Relaxed point defects in HfNi2Rh (P4/mmm)

Each is one defect in a periodic cell, named by the atoms that it adds and removes. Nearby atoms may have rearranged, and its site needn't be the most stable one. Unless it was free, the lattice is the bulk crystal's, which may come from another functional.

One Ni vacancy (Hf16Ni31Rh16, net moment 8.9 μB), relaxed in r2SCAN:
63
Lattice="-7.5038 -7.5038 0 0 7.5038 7.6709 -15.0076 15.0076 15.3418" pbc="T T T"
Ni -3.752 -1.876 1.918
Ni -1.933 -0.024 1.918
Hf -7.504 -3.808 3.773
Rh -9.367 -1.892 3.837
Hf -7.504 -0.006 3.841
Hf -3.77 -0.01 3.845
Rh -5.636 1.876 3.841
Rh -1.901 1.876 3.809
Ni -9.363 0.001 5.769
Ni -5.644 0.001 5.769
Ni -7.504 1.876 5.772
Ni -3.752 1.876 5.753
Ni -5.644 3.751 5.769
Ni -3.752 5.628 5.753
Ni 0 5.628 5.753
Rh -9.404 1.876 7.697
Hf -7.504 3.695 7.734
Hf -3.733 3.762 7.662
Rh -9.367 5.612 7.669
Rh -5.64 5.612 7.669
Rh -1.864 5.644 7.669
Hf -3.77 7.494 7.662
Ni -13.139 3.756 9.589
Ni -9.437 3.776 9.589
Ni -11.256 5.628 9.589
Ni -7.504 5.604 9.589
Ni -9.372 7.499 9.589
Ni -5.635 7.499 9.589
Ni -7.504 9.38 9.589
Ni -3.758 9.38 9.589
Hf -18.741 3.762 11.516
Hf -11.274 3.762 11.516
Rh -16.871 5.644 11.508
Rh -13.144 5.644 11.508
Hf -11.237 7.494 11.516
Rh -9.372 9.38 11.511
Hf -7.504 11.262 11.512
Ni -16.867 7.505 13.409
Ni -13.148 7.505 13.409
Ni -15.008 9.38 13.405
Ni -11.256 9.38 13.424
Ni -13.148 11.255 13.409
Ni -9.363 11.255 13.44
Ni -11.256 13.132 13.424
Ni -7.504 13.132 13.424
Rh -16.876 9.38 15.337
Rh -13.139 9.38 15.337
Hf -15.008 11.262 15.336
Hf -11.274 11.266 15.333
Rh -13.144 13.148 15.34
Hf -11.237 14.997 15.333
Hf -7.504 15.002 15.336
Rh -20.611 9.38 15.368
Hf -15.008 15.064 15.404
Ni -20.579 11.28 17.26
Ni -16.876 11.26 17.26
Ni -15.008 13.156 17.26
Ni -13.075 14.983 17.26
Ni -11.25 16.884 17.26
Hf -15.008 15.064 19.115
Rh -20.648 13.116 19.179
Rh -13.107 16.884 19.151
Ni -16.867 18.759 21.08
